Relaxed surfaces of ZrTiCr2Ge2 (Pmc21)

Miller indices refer to the conventional cell with roughly a = 3.6 Å, b = 7.8 Å, c = 6.5 Å. A slab's termination, or an adsorbate's site, needn't be the most stable one. Unless it was free, the lattice is the bulk crystal's, which may come from another functional.

A (102) slab (20 Cr, 20 Ge, 10 Ti and 10 Zr atoms, net moment 6 μB), relaxed in r2SCAN with the first 18 atoms held:
60
Lattice="7.9297 0 0 0 9.949 0 0 0 26.1949" pbc="T T F"
Ge 4.896 0.215 11.269
Ge 3.033 5.19 11.269
Ge 0.835 1.632 12.451
Ge 7.095 6.606 12.451
Ti 7.316 3.942 12.646
Ti 0.613 8.917 12.646
Cr 6.424 1.056 13.086
Cr 2.42 3.513 13.12
Cr 1.505 6.03 13.086
Cr 5.51 8.487 13.12
Zr 3.3 0.663 13.519
Zr 4.629 5.638 13.519
Ge 4.896 2.946 13.744
Ge 3.033 7.921 13.744
Ge 0.835 4.363 14.926
Ge 7.095 9.337 14.926
Ti 0.613 1.699 15.121
Ti 7.316 6.673 15.121
Ge 7.075 1.084 7.484
Ge 0.854 6.059 7.484
Ti 0.542 3.415 7.973
Ti 7.388 8.389 7.973
Cr 5.581 3.055 8.21
Cr 2.349 8.029 8.21
Cr 1.489 0.536 8.264
Cr 6.441 5.511 8.264
Ge 3.052 2.481 8.518
Ge 4.878 7.455 8.518
Zr 4.69 0.205 8.577
Zr 3.24 5.18 8.577
Ge 7.088 3.837 10.094
Ge 0.842 8.811 10.094
Ti 7.303 1.15 10.227
Ti 0.627 6.124 10.227
Cr 1.553 3.239 10.549
Cr 6.376 8.213 10.549
Cr 2.425 0.819 10.597
Cr 5.504 5.794 10.597
Zr 4.592 2.898 11.017
Zr 3.338 7.873 11.017
Cr 5.535 1.315 15.637
Cr 6.43 3.763 15.629
Cr 2.395 6.289 15.637
Cr 1.5 8.738 15.629
Zr 3.288 3.415 16.013
Zr 4.641 8.39 16.013
Ge 3.074 0.716 16.183
Ge 4.856 5.691 16.183
Ti 0.669 4.376 17.498
Ti 7.261 9.351 17.498
Ge 7.07 2.08 17.613
Ge 0.86 7.055 17.613
Cr 1.547 1.53 17.976
Cr 5.48 4.023 18.042
Cr 6.383 6.504 17.976
Cr 2.45 8.998 18.042
Zr 4.572 1.142 18.424
Zr 3.358 6.117 18.424
Ge 2.99 3.442 18.829
Ge 4.94 8.416 18.829

A (011) slab (8 Cr, 8 Ge, 4 Ti and 4 Zr atoms, net moment 1.3 μB), relaxed in r2SCAN with the first 10 atoms held:
24
Lattice="3.6858 0 0 0 10.3693 0 0 0 24.023" pbc="T T F"
Ge 0 6.481 9.934
Cr 1.843 4.774 10.369
Zr 0 2.355 10.928
Ti 1.843 7.896 11.271
Ge 0 9.91 11.414
Ge 1.843 3.423 12.609
Zr 0 5.524 12.626
Ti 1.843 0.617 13.035
Cr 0 8.673 13.577
Ge 1.843 7.001 13.964
Ge 1.843 9.45 7.375
Zr 0 1.089 7.642
Ti 1.843 6.922 8.177
Cr 0 4.429 8.405
Ge 1.843 2.691 8.803
Cr 0 8.836 9.043
Cr 1.843 0.239 9.785
Cr 0 2.729 14.144
Cr 1.843 4.587 14.91
Ge 0 0.378 15.077
Cr 1.843 9.049 15.523
Ti 1.843 1.99 15.999
Zr 0 6.563 15.952
Ge 0 3.829 16.557

A (121) slab (20 Cr, 20 Ge, 10 Ti and 10 Zr atoms, net moment 5.1 μB), relaxed in r2SCAN with the first 18 atoms held:
60
Lattice="7.6306 0 0 3.5608 10.2246 0 0 0 26.3714" pbc="T T F"
Ge 3.214 2.186 11.165
Cr 8.137 8.083 11.326
Ge 9.699 10.097 11.363
Ge 4.17 6.331 12.506
Cr 5.745 8.297 12.512
Ge 7.095 3.868 12.581
Zr 9.182 5.707 12.849
Ti 4.017 0.406 13.001
Cr 1.652 2.63 13.13
Cr 6.889 1.426 13.161
Zr 4.476 3.658 13.262
Ti 10.502 8.66 13.478
Ge 1.433 0.148 13.668
Cr 6.357 6.045 13.829
Ge 7.919 8.06 13.866
Ge 2.39 4.294 15.009
Cr 3.964 6.259 15.015
Ge 5.315 1.83 15.084
Ge 4.049 0.208 7.391
Cr 5.77 2.036 7.547
Ge 2.996 7.938 7.478
Zr 5.084 9.753 7.899
Cr 5.174 6.713 8.144
Cr 2.717 5.461 8.162
Zr 8.028 7.757 8.228
Ti 7.568 4.442 8.312
Ge 4.936 4.19 8.518
Ti 2.971 2.394 8.597
Ge 8.015 1.863 8.742
Cr 9.858 10.097 8.794
Cr 3.956 0.1 9.994
Ge 5.946 8.37 10.011
Ge 8.861 5.948 10.119
Zr 3.312 7.758 10.338
Ti 5.819 2.443 10.485
Cr 8.658 3.47 10.61
Cr 3.451 4.659 10.592
Zr 6.235 5.676 10.738
Ti 1.091 0.482 10.962
Zr 7.424 3.639 15.38
Ti 5.802 8.64 15.535
Cr 7.533 0.608 15.685
Cr 8.604 9.617 15.734
Zr 2.684 1.61 15.844
Ti 8.734 6.607 15.935
Ge 3.205 8.35 16.117
Cr 4.617 4.023 16.285
Ge 6.139 6.069 16.305
Cr 2.244 4.285 17.534
Ge 8.195 2.298 17.726
Zr 5.592 1.694 17.818
Ge 7.147 10.045 17.843
Ti 3.951 6.512 17.874
Cr 9.346 8.781 18.118
Zr 4.495 9.786 18.146
Ti 6.942 4.647 18.239
Cr 6.791 7.585 18.173
Ge 9.036 6.364 18.687
Cr 2.847 2.095 18.828
Ge 4.516 4.065 18.888

A (111) slab (16 Cr, 16 Ge, 8 Ti and 8 Zr atoms, net moment 3 μB), relaxed in r2SCAN with the first 18 atoms held:
48
Lattice="7.6306 0 0 1.7804 8.5613 0 0 0 26.5749" pbc="T T F"
Ge 1.433 0.475 11.347
Ge 2.39 4.832 11.418
Ti 8.722 7.343 11.667
Zr 7.401 4.335 11.929
Ge 5.315 2.498 12.21
Ge 6.139 6.882 12.213
Cr 4.577 4.945 12.767
Zr 2.696 2.496 12.922
Cr 7.502 1.475 13.096
Cr 5.109 0.332 13.478
Ti 4.017 7.871 13.624
Cr 2.184 5.496 13.838
Ge 9.064 7.82 14.337
Ge 8.24 3.615 14.407
Ti 6.942 6.126 14.656
Zr 5.621 3.119 14.918
Ge 3.534 1.281 15.199
Ge 4.358 5.665 15.202
Cr 1.064 2.589 7.672
Ti 5.952 1.668 8.046
Cr 5.82 7.883 7.973
Ge 3.332 1.692 8.287
Ge 4.095 6.096 8.289
Ti 3.007 8.521 8.825
Zr 1.59 5.547 8.982
Ge 7.033 3.838 9.06
Ge 8.056 7.973 9.191
Cr 6.288 6.174 9.782
Zr 4.416 3.727 9.859
Cr 1.642 2.682 10.104
Cr 6.879 1.568 10.439
Ti 4.064 0.522 10.659
Cr 3.956 6.71 10.831
Cr 2.812 3.718 15.752
Zr 0.886 1.275 15.957
Cr 5.731 0.258 16.099
Cr 5.074 7.689 16.504
Ti 2.277 6.659 16.644
Cr 8.147 4.274 16.822
Ti 5.15 4.869 17.444
Ge 7.307 6.541 17.389
Ge 6.384 2.51 17.502
Zr 3.782 1.855 17.888
Ge 1.629 0.028 18.347
Ge 2.735 4.451 18.255
Zr 6.581 0.11 18.69
Cr 1.033 2.546 18.679
Cr 5.589 7.517 18.988
